Relaxed structures from a DFT study of an adlayer of RuCp on Ru(0001)

They can include metastable forms and reference structures, such as a clean host or a free molecule. Learned potentials proposed many of the starting structures, and made any amorphous part.

A slab (C5H5Ru65), relaxed in rev-vdW-DF2 with the first 32 atoms held:
75
Lattice="10.8425 0 0 -5.4212 9.3898 0 0 0 25" pbc="T T F"
Ru 0 1.565 6
Ru 2.711 1.565 6
Ru 5.421 1.565 6
Ru 8.132 1.565 6
Ru -1.355 3.912 6
Ru 1.355 3.912 6
Ru 4.066 3.912 6
Ru 6.777 3.912 6
Ru -2.711 6.26 6
Ru 0 6.26 6
Ru 2.711 6.26 6
Ru 5.421 6.26 6
Ru -4.066 8.607 6
Ru -1.355 8.607 6
Ru 1.355 8.607 6
Ru 4.066 8.607 6
Ru 1.355 0.783 8.138
Ru 4.066 0.783 8.138
Ru 6.777 0.783 8.138
Ru 9.487 0.783 8.138
Ru 0 3.13 8.138
Ru 2.711 3.13 8.138
Ru 5.421 3.13 8.138
Ru 8.132 3.13 8.138
Ru -1.355 5.477 8.138
Ru 1.355 5.477 8.138
Ru 4.066 5.477 8.138
Ru 6.777 5.477 8.138
Ru -2.711 7.825 8.138
Ru 0 7.825 8.138
Ru 2.711 7.825 8.138
Ru 5.421 7.825 8.138
Ru 0.006 1.561 10.274
Ru 2.716 1.569 10.265
Ru 5.427 1.561 10.264
Ru 8.137 1.568 10.263
Ru -1.355 3.907 10.264
Ru 1.367 3.908 10.26
Ru 4.075 3.912 10.285
Ru 6.782 3.909 10.285
Ru -2.704 6.257 10.263
Ru 0.005 6.254 10.267
Ru 2.716 6.257 10.261
Ru 5.426 6.252 10.284
Ru -4.067 8.601 10.265
Ru -1.351 8.605 10.265
Ru 1.363 8.606 10.267
Ru 4.076 8.6 10.26
Ru 4.06 0.784 12.334
Ru 6.782 0.779 12.335
Ru 2.724 3.136 12.342
Ru 5.423 3.116 12.335
Ru 8.131 3.13 12.346
Ru -1.35 5.475 12.335
Ru 1.354 5.477 12.333
Ru 4.061 5.481 12.336
Ru 6.789 5.483 12.335
Ru -2.715 7.829 12.334
Ru 0.005 7.822 12.326
Ru 2.711 7.826 12.333
Ru 5.422 7.81 12.341
Ru 1.475 0.713 12.371
Ru 9.363 0.704 12.38
Ru 0.006 3.278 12.377
Ru -0.014 1.571 14.129
C 0.874 0.708 16.037
C 1.109 2.118 16.042
H 2.081 2.603 16.003
H -0.319 3.853 16.041
H -3.785 9.324 16.012
C 10.301 0.496 16.069
C 9.664 1.774 16.078
H 8.592 1.952 16.076
C -0.158 2.779 16.051
H 4.378 8.923 16.061

A slab (C5H5Ru65), relaxed in rev-vdW-DF2 with the first 32 atoms held:
75
Lattice="10.8425 0 0 -5.4212 9.3898 0 0 0 25" pbc="T T F"
Ru 0 1.565 6
Ru 2.711 1.565 6
Ru 5.421 1.565 6
Ru 8.132 1.565 6
Ru -1.355 3.912 6
Ru 1.355 3.912 6
Ru 4.066 3.912 6
Ru 6.777 3.912 6
Ru -2.711 6.26 6
Ru 0 6.26 6
Ru 2.711 6.26 6
Ru 5.421 6.26 6
Ru -4.066 8.607 6
Ru -1.355 8.607 6
Ru 1.355 8.607 6
Ru 4.066 8.607 6
Ru 1.355 0.783 8.138
Ru 4.066 0.783 8.138
Ru 6.777 0.783 8.138
Ru 9.487 0.783 8.138
Ru 0 3.13 8.138
Ru 2.711 3.13 8.138
Ru 5.421 3.13 8.138
Ru 8.132 3.13 8.138
Ru -1.355 5.477 8.138
Ru 1.355 5.477 8.138
Ru 4.066 5.477 8.138
Ru 6.777 5.477 8.138
Ru -2.711 7.825 8.138
Ru 0 7.825 8.138
Ru 2.711 7.825 8.138
Ru 5.421 7.825 8.138
Ru 0.005 1.557 10.285
Ru 2.717 1.562 10.264
Ru 5.426 1.559 10.267
Ru 8.137 1.562 10.261
Ru -1.346 3.905 10.26
Ru 1.354 3.905 10.265
Ru 4.07 3.91 10.265
Ru 6.784 3.911 10.267
Ru -2.706 6.262 10.264
Ru 0.006 6.256 10.274
Ru 2.715 6.264 10.265
Ru 5.427 6.256 10.263
Ru -4.061 8.604 10.284
Ru -1.355 8.602 10.263
Ru 1.366 8.602 10.261
Ru 4.075 8.607 10.284
Ru 1.368 0.788 12.335
Ru 4.071 0.779 12.335
Ru 6.775 0.782 12.333
Ru 9.482 0.785 12.336
Ru 0.001 3.115 12.342
Ru 2.706 3.134 12.334
Ru 5.425 3.127 12.326
Ru 8.132 3.131 12.333
Ru 4.06 5.479 12.334
Ru 6.781 5.474 12.335
Ru -2.712 7.826 12.345
Ru 2.724 7.832 12.342
Ru 5.423 7.811 12.335
Ru -1.481 5.399 12.377
Ru 1.476 5.408 12.371
Ru 0.005 7.972 12.38
Ru -0.013 6.269 14.129
H -0.166 3.943 16.008
C -0.088 5.027 16.045
H 2.132 5.373 16.014
H -2.236 5.684 16.042
C 1.126 5.782 16.037
C -1.182 5.946 16.053
C 0.781 7.171 16.068
C -0.643 7.273 16.074
H 1.479 8.004 16.056
H -1.216 8.195 16.072

A slab (C10H10Ru66), relaxed in rev-vdW-DF2 with the first 32 atoms held:
86
Lattice="10.8425 0 0 -5.4212 9.3898 0 0 0 25" pbc="T T F"
Ru 0 1.565 6
Ru 2.711 1.565 6
Ru 5.421 1.565 6
Ru 8.132 1.565 6
Ru -1.355 3.912 6
Ru 1.355 3.912 6
Ru 4.066 3.912 6
Ru 6.777 3.912 6
Ru -2.711 6.26 6
Ru 0 6.26 6
Ru 2.711 6.26 6
Ru 5.421 6.26 6
Ru -4.066 8.607 6
Ru -1.355 8.607 6
Ru 1.355 8.607 6
Ru 4.066 8.607 6
Ru 1.355 0.783 8.138
Ru 4.066 0.783 8.138
Ru 6.777 0.783 8.138
Ru 9.487 0.783 8.138
Ru 0 3.13 8.138
Ru 2.711 3.13 8.138
Ru 5.421 3.13 8.138
Ru 8.132 3.13 8.138
Ru -1.355 5.477 8.138
Ru 1.355 5.477 8.138
Ru 4.066 5.477 8.138
Ru 6.777 5.477 8.138
Ru -2.711 7.825 8.138
Ru 0 7.825 8.138
Ru 2.711 7.825 8.138
Ru 5.421 7.825 8.138
Ru -4.073 8.613 10.239
Ru 1.372 8.611 10.245
Ru 0.005 1.568 10.26
Ru 2.725 1.554 10.288
Ru 5.424 1.561 10.281
Ru 8.138 1.569 10.287
Ru -1.35 3.91 10.278
Ru 1.358 3.906 10.269
Ru 4.074 3.908 10.27
Ru 6.783 3.901 10.284
Ru -2.707 6.251 10.268
Ru 0.002 6.251 10.263
Ru 2.718 6.257 10.259
Ru 5.427 6.258 10.268
Ru -1.35 8.615 10.259
Ru 4.074 8.595 10.268
Ru 6.796 0.784 12.329
Ru 9.476 0.774 12.339
Ru 0.01 3.132 12.331
Ru 2.709 3.126 12.338
Ru 5.411 3.124 12.341
Ru 8.134 3.131 12.343
Ru 1.371 5.465 12.32
Ru 4.068 5.494 12.33
Ru 6.776 5.454 12.342
Ru 0.003 7.798 12.317
Ru 2.712 7.821 12.314
Ru 4.073 0.778 12.397
Ru 1.36 0.891 12.379
Ru -1.362 5.523 12.374
Ru -2.696 7.781 12.355
Ru 5.381 7.781 12.352
Ru -4.009 8.701 14.345
Ru -1.439 7.999 14.473
H 9.475 0.673 14.713
H 1.39 6.956 14.86
H 6.396 0.216 15.218
C 10.301 0.19 15.249
H 4.283 7.413 15.252
C 0.563 7.407 15.404
C 4.984 8.187 15.553
C 0.345 8.803 15.596
H 0.804 1.916 15.731
C 0.584 0.855 15.816
H -0.65 5.625 16.034
C -0.514 6.703 16.027
C 6.137 8.005 16.381
C -0.833 8.968 16.393
C -4.08 9.276 16.545
H 4.198 0.536 16.724
C -1.358 7.668 16.669
H 6.467 7.054 16.789
H 2.211 0.104 17.151
H -2.229 7.431 17.27

A slab (C10H10Ru66), relaxed in rev-vdW-DF2 with the first 32 atoms held:
86
Lattice="10.8425 0 0 -5.4212 9.3898 0 0 0 25" pbc="T T F"
Ru 0 1.565 6
Ru 2.711 1.565 6
Ru 5.421 1.565 6
Ru 8.132 1.565 6
Ru -1.355 3.912 6
Ru 1.355 3.912 6
Ru 4.066 3.912 6
Ru 6.777 3.912 6
Ru -2.711 6.26 6
Ru 0 6.26 6
Ru 2.711 6.26 6
Ru 5.421 6.26 6
Ru -4.066 8.607 6
Ru -1.355 8.607 6
Ru 1.355 8.607 6
Ru 4.066 8.607 6
Ru 1.355 0.783 8.138
Ru 4.066 0.783 8.138
Ru 6.777 0.783 8.138
Ru 9.487 0.783 8.138
Ru 0 3.13 8.138
Ru 2.711 3.13 8.138
Ru 5.421 3.13 8.138
Ru 8.132 3.13 8.138
Ru -1.355 5.477 8.138
Ru 1.355 5.477 8.138
Ru 4.066 5.477 8.138
Ru 6.777 5.477 8.138
Ru -2.711 7.825 8.138
Ru 0 7.825 8.138
Ru 2.711 7.825 8.138
Ru 5.421 7.825 8.138
Ru -4.081 8.616 10.237
Ru 0.01 1.566 10.263
Ru 2.717 1.557 10.278
Ru 5.429 1.564 10.287
Ru 8.133 1.565 10.286
Ru -1.351 3.905 10.26
Ru 1.358 3.906 10.265
Ru 4.074 3.908 10.267
Ru 6.781 3.905 10.288
Ru -2.706 6.248 10.258
Ru -0.001 6.259 10.26
Ru 2.718 6.261 10.264
Ru 5.43 6.259 10.278
Ru -1.343 8.61 10.258
Ru 1.365 8.608 10.258
Ru 4.071 8.597 10.264
Ru 6.786 0.782 12.339
Ru 9.479 0.785 12.336
Ru 0.008 3.122 12.322
Ru 2.701 3.131 12.334
Ru 5.414 3.133 12.341
Ru 8.137 3.123 12.339
Ru 1.38 5.462 12.312
Ru 4.06 5.486 12.334
Ru -2.663 7.795 12.337
Ru 2.721 7.823 12.322
Ru 4.076 0.773 12.362
Ru 1.366 0.873 12.365
Ru -1.356 5.526 12.368
Ru 6.788 5.47 12.357
Ru -0.038 7.799 12.364
Ru 5.352 7.771 12.366
Ru -4.008 8.587 14.333
Ru -1.666 7.262 14.522
H 9.559 0.691 14.759
H 1.298 7.013 14.944
H -0.146 4.728 14.996
C 10.404 0.233 15.282
H 1.009 1.937 15.481
C -0.413 5.663 15.483
C 0.349 6.868 15.456
H 4.319 7.494 15.537
C 0.757 0.9 15.685
C 5.065 8.265 15.714
C -0.36 7.86 16.212
C -1.593 5.9 16.265
H -0.037 8.886 16.368
C -3.877 9.365 16.44
H -2.373 5.17 16.468
C -4.567 8.112 16.461
C -1.529 7.241 16.754
H 2.496 0.214 16.903
H 6.59 7.193 16.945
H -2.228 7.702 17.441

A slab (C10H10Ru66), relaxed in rev-vdW-DF2 with the first 32 atoms held:
86
Lattice="10.8425 0 0 -5.4212 9.3898 0 0 0 25" pbc="T T F"
Ru 0 1.565 6
Ru 2.711 1.565 6
Ru 5.421 1.565 6
Ru 8.132 1.565 6
Ru -1.355 3.912 6
Ru 1.355 3.912 6
Ru 4.066 3.912 6
Ru 6.777 3.912 6
Ru -2.711 6.26 6
Ru 0 6.26 6
Ru 2.711 6.26 6
Ru 5.421 6.26 6
Ru -4.066 8.607 6
Ru -1.355 8.607 6
Ru 1.355 8.607 6
Ru 4.066 8.607 6
Ru 1.355 0.783 8.138
Ru 4.066 0.783 8.138
Ru 6.777 0.783 8.138
Ru 9.487 0.783 8.138
Ru 0 3.13 8.138
Ru 2.711 3.13 8.138
Ru 5.421 3.13 8.138
Ru 8.132 3.13 8.138
Ru -1.355 5.477 8.138
Ru 1.355 5.477 8.138
Ru 4.066 5.477 8.138
Ru 6.777 5.477 8.138
Ru -2.711 7.825 8.138
Ru 0 7.825 8.138
Ru 2.711 7.825 8.138
Ru 5.421 7.825 8.138
Ru 5.407 6.268 10.237
Ru 0.003 1.559 10.265
Ru 2.719 1.56 10.268
Ru 5.425 1.558 10.287
Ru 8.136 1.557 10.26
Ru -1.356 3.912 10.26
Ru 1.363 3.914 10.264
Ru 4.074 3.913 10.278
Ru 6.78 3.901 10.257
Ru 2.717 6.249 10.265
Ru -2.697 6.263 10.258
Ru 0.01 6.261 10.257
Ru -4.06 8.6 10.279
Ru -1.348 8.607 10.288
Ru 1.356 8.607 10.286
Ru 4.076 8.609 10.263
Ru 1.347 0.783 12.334
Ru 4.059 0.786 12.341
Ru 6.782 0.774 12.339
Ru 9.495 0.775 12.322
Ru 0.023 3.114 12.313
Ru 2.704 3.139 12.335
Ru 6.826 5.448 12.337
Ru 1.366 5.477 12.322
Ru 0.01 7.823 12.339
Ru 2.701 7.827 12.335
Ru 5.432 3.122 12.356
Ru 8.128 3.178 12.366
Ru -1.39 5.448 12.362
Ru 4 5.425 12.369
Ru -2.701 7.814 12.363
Ru 5.432 7.914 12.364
Ru 5.493 6.243 14.337
Ru 7.837 4.921 14.518
H 2.752 7.641 14.771
H -0.07 4.335 14.885
H 9.052 2.254 15.072
C 3.624 7.236 15.294
C -1.016 4.332 15.422
H 5.006 9 15.417
C 8.92 3.235 15.523
H 3.05 5.09 15.62
C 4.798 7.96 15.655
C 3.768 5.894 15.761
C -1.578 5.439 16.138
H -1.13 6.426 16.233
C 7.809 3.649 16.331
C 5.636 7.089 16.419
C 4.996 5.812 16.49
H 6.955 3.028 16.591
C -2.796 4.996 16.743
H -4.254 7.377 16.852
H 5.354 4.925 17.002
H 7.43 5.576 17.419

A slab (C10H10Ru66), relaxed in rev-vdW-DF2 with the first 32 atoms held:
86
Lattice="10.8425 0 0 -5.4212 9.3898 0 0 0 25" pbc="T T F"
Ru 0 1.565 6
Ru 2.711 1.565 6
Ru 5.421 1.565 6
Ru 8.132 1.565 6
Ru -1.355 3.912 6
Ru 1.355 3.912 6
Ru 4.066 3.912 6
Ru 6.777 3.912 6
Ru -2.711 6.26 6
Ru 0 6.26 6
Ru 2.711 6.26 6
Ru 5.421 6.26 6
Ru -4.066 8.607 6
Ru -1.355 8.607 6
Ru 1.355 8.607 6
Ru 4.066 8.607 6
Ru 1.355 0.783 8.138
Ru 4.066 0.783 8.138
Ru 6.777 0.783 8.138
Ru 9.487 0.783 8.138
Ru 0 3.13 8.138
Ru 2.711 3.13 8.138
Ru 5.421 3.13 8.138
Ru 8.132 3.13 8.138
Ru -1.355 5.477 8.138
Ru 1.355 5.477 8.138
Ru 4.066 5.477 8.138
Ru 6.777 5.477 8.138
Ru -2.711 7.825 8.138
Ru 0 7.825 8.138
Ru 2.711 7.825 8.138
Ru 5.421 7.825 8.138
Ru 5.407 6.268 10.237
Ru 0.003 1.559 10.267
Ru 2.719 1.561 10.268
Ru 5.426 1.557 10.287
Ru 8.136 1.559 10.263
Ru -1.356 3.91 10.259
Ru 1.363 3.914 10.264
Ru 4.073 3.914 10.277
Ru 6.781 3.901 10.258
Ru 2.718 6.248 10.266
Ru -2.698 6.265 10.257
Ru 0.012 6.262 10.254
Ru -4.058 8.6 10.28
Ru -1.349 8.606 10.287
Ru 1.356 8.608 10.285
Ru 4.075 8.61 10.262
Ru 1.349 0.784 12.335
Ru 4.058 0.785 12.341
Ru 6.782 0.776 12.34
Ru 9.495 0.776 12.324
Ru 0.022 3.113 12.314
Ru 2.706 3.141 12.335
Ru 6.823 5.444 12.338
Ru 1.367 5.478 12.321
Ru 0.012 7.824 12.338
Ru 2.697 7.826 12.333
Ru 5.429 3.118 12.351
Ru 8.125 3.183 12.372
Ru -1.381 5.448 12.352
Ru 4.008 5.43 12.371
Ru -2.704 7.81 12.371
Ru 5.43 7.917 12.363
Ru 5.515 6.268 14.342
Ru 7.9 5.018 14.511
H -0.017 4.308 14.842
H 2.706 7.507 14.782
H 9 2.334 15.16
C 3.608 7.176 15.304
H 4.875 9.026 15.346
C -0.952 4.382 15.397
C -1.912 3.34 15.567
C 4.738 7.984 15.622
H 3.176 5.01 15.71
C 3.845 5.86 15.81
C -1.439 5.55 16.066
H -0.941 6.516 16.098
C 7.867 3.848 16.387
C 5.645 7.192 16.392
C 5.088 5.881 16.519
H 6.995 3.28 16.701
C -2.663 5.202 16.72
H -4.256 7.552 16.793
H 5.508 5.042 17.061
H -3.233 5.85 17.374

A slab (C15H15Ru67), relaxed in rev-vdW-DF2 with the first 32 atoms held:
97
Lattice="10.8425 0 0 -5.4212 9.3898 0 0 0 25" pbc="T T F"
Ru 0 1.565 6
Ru 2.711 1.565 6
Ru 5.421 1.565 6
Ru 8.132 1.565 6
Ru -1.355 3.912 6
Ru 1.355 3.912 6
Ru 4.066 3.912 6
Ru 6.777 3.912 6
Ru -2.711 6.26 6
Ru 0 6.26 6
Ru 2.711 6.26 6
Ru 5.421 6.26 6
Ru -4.066 8.607 6
Ru -1.355 8.607 6
Ru 1.355 8.607 6
Ru 4.066 8.607 6
Ru 1.355 0.783 8.138
Ru 4.066 0.783 8.138
Ru 6.777 0.783 8.138
Ru 9.487 0.783 8.138
Ru 0 3.13 8.138
Ru 2.711 3.13 8.138
Ru 5.421 3.13 8.138
Ru 8.132 3.13 8.138
Ru -1.355 5.477 8.138
Ru 1.355 5.477 8.138
Ru 4.066 5.477 8.138
Ru 6.777 5.477 8.138
Ru -2.711 7.825 8.138
Ru 0 7.825 8.138
Ru 2.711 7.825 8.138
Ru 5.421 7.825 8.138
Ru 5.406 6.268 10.233
Ru 0.005 1.567 10.26
Ru 2.717 1.561 10.272
Ru 5.429 1.565 10.286
Ru 8.134 1.554 10.257
Ru -1.353 3.912 10.275
Ru 1.356 3.907 10.263
Ru 4.082 3.911 10.27
Ru 6.785 3.903 10.269
Ru 2.714 6.246 10.26
Ru -2.697 6.256 10.27
Ru 0.009 6.263 10.26
Ru -4.057 8.594 10.267
Ru -1.351 8.602 10.286
Ru 1.353 8.608 10.283
Ru 4.08 8.611 10.26
Ru 6.767 0.773 12.339
Ru 9.493 0.776 12.318
Ru 0.029 3.113 12.337
Ru 1.365 5.475 12.32
Ru 6.822 5.454 12.35
Ru 0.003 7.837 12.34
Ru 2.707 7.828 12.329
Ru 1.237 0.712 12.384
Ru 4.156 0.732 12.364
Ru 5.452 3.138 12.364
Ru 8.14 3.167 12.366
Ru 2.711 3.263 12.384
Ru 4.009 5.43 12.359
Ru -1.39 5.452 12.372
Ru -2.7 7.801 12.359
Ru 5.434 7.891 12.357
Ru 2.595 1.618 14.178
Ru 5.473 6.213 14.361
Ru 7.779 4.844 14.532
H 2.811 7.807 14.677
H 9.397 2.354 14.98
H -0.108 4.7 15.008
C 3.626 7.32 15.225
H 5.129 8.964 15.429
H 4.937 0.327 15.493
C -1.763 3.263 15.488
C -1.057 4.501 15.503
H 2.882 5.223 15.453
C 3.643 5.966 15.672
C 4.832 7.946 15.66
C 4.019 0.843 15.765
H 4.66 2.993 15.814
H -2.895 8.559 15.863
C 2.745 0.227 15.986
C 3.877 2.253 15.963
C 7.871 3.431 16.241
C 1.808 1.261 16.28
C 2.507 2.514 16.264
C -1.825 5.441 16.269
H 7.125 2.659 16.417
H 0.751 1.138 16.502
H 2.059 3.482 16.47
C 4.814 5.782 16.474
H -1.541 6.471 16.471
C 5.549 7.005 16.468
C 7.861 4.762 16.763
H 5.072 4.869 17
H 6.481 7.208 16.987
H 7.124 5.171 17.442

A slab (C15H15Ru67), relaxed in rev-vdW-DF2 with the first 32 atoms held:
97
Lattice="10.8425 0 0 -5.4212 9.3898 0 0 0 25" pbc="T T F"
Ru 0 1.565 6
Ru 2.711 1.565 6
Ru 5.421 1.565 6
Ru 8.132 1.565 6
Ru -1.355 3.912 6
Ru 1.355 3.912 6
Ru 4.066 3.912 6
Ru 6.777 3.912 6
Ru -2.711 6.26 6
Ru 0 6.26 6
Ru 2.711 6.26 6
Ru 5.421 6.26 6
Ru -4.066 8.607 6
Ru -1.355 8.607 6
Ru 1.355 8.607 6
Ru 4.066 8.607 6
Ru 1.355 0.783 8.138
Ru 4.066 0.783 8.138
Ru 6.777 0.783 8.138
Ru 9.487 0.783 8.138
Ru 0 3.13 8.138
Ru 2.711 3.13 8.138
Ru 5.421 3.13 8.138
Ru 8.132 3.13 8.138
Ru -1.355 5.477 8.138
Ru 1.355 5.477 8.138
Ru 4.066 5.477 8.138
Ru 6.777 5.477 8.138
Ru -2.711 7.825 8.138
Ru 0 7.825 8.138
Ru 2.711 7.825 8.138
Ru 5.421 7.825 8.138
Ru 5.407 6.269 10.233
Ru 0.005 1.567 10.264
Ru 2.717 1.562 10.273
Ru 5.428 1.563 10.284
Ru 8.135 1.557 10.263
Ru -1.355 3.909 10.275
Ru 1.356 3.907 10.259
Ru 4.08 3.912 10.266
Ru 6.786 3.903 10.271
Ru 2.716 6.244 10.261
Ru -2.699 6.258 10.269
Ru 0.012 6.264 10.253
Ru -4.056 8.594 10.273
Ru -1.353 8.599 10.284
Ru 1.354 8.609 10.282
Ru 4.078 8.612 10.259
Ru 6.769 0.775 12.34
Ru 9.495 0.775 12.322
Ru 0.026 3.113 12.337
Ru 6.815 5.446 12.35
Ru 1.363 5.475 12.318
Ru 0.005 7.836 12.338
Ru 2.703 7.824 12.327
Ru 1.242 0.718 12.385
Ru 4.159 0.726 12.361
Ru 5.442 3.129 12.355
Ru 8.131 3.176 12.375
Ru 2.712 3.271 12.388
Ru -1.375 5.45 12.359
Ru 4.022 5.437 12.357
Ru -2.703 7.79 12.371
Ru 5.431 7.902 12.36
Ru 2.63 1.631 14.175
Ru 5.5 6.259 14.364
Ru 7.88 5.023 14.527
H 2.672 7.524 14.684
H -0.011 4.495 14.899
H 9.145 2.396 15.142
C 3.551 7.17 15.235
C -0.954 4.493 15.444
H 4.827 9 15.369
H 4.981 0.36 15.502
H 3.085 5.001 15.535
C -1.843 3.385 15.573
C 4.668 7.958 15.632
C 3.751 5.84 15.718
H -2.821 8.497 15.746
C 4.039 0.832 15.77
C 2.781 0.166 15.926
H 4.607 2.996 15.938
C 3.843 2.227 16.023
C -1.534 5.609 16.13
C 1.801 1.155 16.237
H -1.095 6.601 16.206
C 2.457 2.429 16.296
H 0.743 0.986 16.419
C 7.881 3.803 16.372
C 5.518 7.141 16.444
H 1.972 3.373 16.531
C 4.947 5.834 16.506
H 7.047 3.17 16.664
C -2.748 5.166 16.745
H 6.423 7.484 16.936
H 5.335 4.983 17.057
H 7.47 5.754 17.406

A slab (C15H15Ru67), relaxed in rev-vdW-DF2 with the first 32 atoms held:
97
Lattice="10.8425 0 0 -5.4212 9.3898 0 0 0 25" pbc="T T F"
Ru 0 1.565 6
Ru 2.711 1.565 6
Ru 5.421 1.565 6
Ru 8.132 1.565 6
Ru -1.355 3.912 6
Ru 1.355 3.912 6
Ru 4.066 3.912 6
Ru 6.777 3.912 6
Ru -2.711 6.26 6
Ru 0 6.26 6
Ru 2.711 6.26 6
Ru 5.421 6.26 6
Ru -4.066 8.607 6
Ru -1.355 8.607 6
Ru 1.355 8.607 6
Ru 4.066 8.607 6
Ru 1.355 0.783 8.138
Ru 4.066 0.783 8.138
Ru 6.777 0.783 8.138
Ru 9.487 0.783 8.138
Ru 0 3.13 8.138
Ru 2.711 3.13 8.138
Ru 5.421 3.13 8.138
Ru 8.132 3.13 8.138
Ru -1.355 5.477 8.138
Ru 1.355 5.477 8.138
Ru 4.066 5.477 8.138
Ru 6.777 5.477 8.138
Ru -2.711 7.825 8.138
Ru 0 7.825 8.138
Ru 2.711 7.825 8.138
Ru 5.421 7.825 8.138
Ru 5.406 6.269 10.233
Ru 0.005 1.567 10.263
Ru 2.717 1.561 10.272
Ru 5.428 1.563 10.286
Ru 8.134 1.556 10.261
Ru -1.354 3.91 10.275
Ru 1.356 3.907 10.26
Ru 4.081 3.912 10.267
Ru 6.786 3.903 10.27
Ru 2.715 6.245 10.26
Ru -2.698 6.257 10.269
Ru 0.011 6.264 10.256
Ru -4.056 8.593 10.271
Ru -1.352 8.601 10.286
Ru 1.353 8.609 10.283
Ru 4.079 8.611 10.26
Ru 6.768 0.775 12.34
Ru 9.494 0.774 12.32
Ru 0.029 3.113 12.337
Ru 6.819 5.448 12.35
Ru 1.364 5.475 12.318
Ru 0.004 7.837 12.339
Ru 2.705 7.825 12.329
Ru 1.24 0.716 12.384
Ru 4.156 0.729 12.363
Ru 5.446 3.132 12.357
Ru 8.135 3.174 12.373
Ru 2.712 3.268 12.386
Ru 4.017 5.434 12.357
Ru -1.381 5.451 12.364
Ru -2.702 7.794 12.366
Ru 5.433 7.899 12.359
Ru 2.609 1.633 14.177
Ru 5.491 6.243 14.361
Ru 7.843 4.956 14.531
H 2.733 7.664 14.68
H -0.033 4.66 14.948
H 9.322 2.407 15.047
C 3.583 7.242 15.229
H 4.969 8.987 15.415
H 4.939 0.32 15.494
C -1.766 3.354 15.523
C -0.981 4.544 15.471
H 2.986 5.098 15.473
C 3.696 5.893 15.683
C 4.744 7.952 15.653
C 4.014 0.824 15.766
H -2.893 8.53 15.794
H 4.644 2.974 15.883
C 2.741 0.196 15.952
C 3.861 2.228 15.997
C -1.671 5.564 16.205
C 1.793 1.217 16.258
C 2.486 2.474 16.286
C 7.903 3.63 16.304
H -1.32 6.584 16.35
H 0.735 1.083 16.46
H 7.118 2.914 16.536
H 2.03 3.434 16.511
C 4.881 5.797 16.483
C 5.53 7.068 16.461
C -2.854 4.982 16.76
H 5.208 4.909 17.016
H 6.447 7.342 16.972
H 7.3 5.472 17.438

A slab (C15H15Ru67), relaxed in rev-vdW-DF2 with the first 32 atoms held:
97
Lattice="10.8425 0 0 -5.4212 9.3898 0 0 0 25" pbc="T T F"
Ru 0 1.565 6
Ru 2.711 1.565 6
Ru 5.421 1.565 6
Ru 8.132 1.565 6
Ru -1.355 3.912 6
Ru 1.355 3.912 6
Ru 4.066 3.912 6
Ru 6.777 3.912 6
Ru -2.711 6.26 6
Ru 0 6.26 6
Ru 2.711 6.26 6
Ru 5.421 6.26 6
Ru -4.066 8.607 6
Ru -1.355 8.607 6
Ru 1.355 8.607 6
Ru 4.066 8.607 6
Ru 1.355 0.783 8.138
Ru 4.066 0.783 8.138
Ru 6.777 0.783 8.138
Ru 9.487 0.783 8.138
Ru 0 3.13 8.138
Ru 2.711 3.13 8.138
Ru 5.421 3.13 8.138
Ru 8.132 3.13 8.138
Ru -1.355 5.477 8.138
Ru 1.355 5.477 8.138
Ru 4.066 5.477 8.138
Ru 6.777 5.477 8.138
Ru -2.711 7.825 8.138
Ru 0 7.825 8.138
Ru 2.711 7.825 8.138
Ru 5.421 7.825 8.138
Ru 2.705 1.569 10.24
Ru 1.356 3.921 10.25
Ru 5.422 6.269 10.249
Ru 0.011 1.548 10.269
Ru 5.422 1.566 10.263
Ru 8.147 1.57 10.258
Ru -1.36 3.915 10.284
Ru 4.082 3.91 10.276
Ru 6.784 3.907 10.281
Ru -2.704 6.248 10.294
Ru 0.014 6.273 10.252
Ru 2.715 6.252 10.26
Ru -4.056 8.605 10.274
Ru -1.361 8.602 10.284
Ru 1.361 8.607 10.274
Ru 4.069 8.609 10.271
Ru 6.777 0.768 12.321
Ru 9.492 0.787 12.318
Ru 0 3.117 12.337
Ru 1.353 5.482 12.326
Ru 4.073 5.476 12.337
Ru 2.723 7.803 12.32
Ru 5.408 7.853 12.331
Ru 1.325 0.729 12.366
Ru 4.064 0.733 12.383
Ru 5.417 3.123 12.396
Ru 8.149 3.148 12.364
Ru 2.717 3.236 12.352
Ru -1.207 5.426 12.377
Ru 6.625 5.409 12.385
Ru -2.72 7.869 12.386
Ru 0.015 7.873 12.365
Ru -2.697 5.943 14.183
Ru 2.766 1.747 14.358
Ru 5.342 1.044 14.486
H -0.011 3.18 14.658
H 2.74 9.363 14.86
H 7.772 2.64 15.076
C 0.828 2.73 15.207
C 7.353 0.46 15.405
H 0.198 0.589 15.411
C 7.154 1.867 15.53
H 2.209 4.472 15.503
C 0.923 1.369 15.634
H -1.737 8.319 15.595
C 1.973 3.427 15.694
C -2.18 7.356 15.846
H -4.389 7.795 15.754
C -3.589 7.08 15.921
H -0.4 6.002 16.106
C -1.478 6.14 16.108
C 0.865 9.193 16.088
C 7.089 5.692 16.188
H 0.727 8.118 16.16
C 5.996 2.085 16.345
C -2.446 5.109 16.29
H 6.139 5.171 16.268
C 2.081 1.25 16.466
C 2.728 2.52 16.499
H -2.224 4.065 16.494
H 5.62 3.057 16.646
C 5.463 0.807 16.698
H 2.397 0.345 16.977
H 3.612 2.776 17.07
H 4.604 0.613 17.332
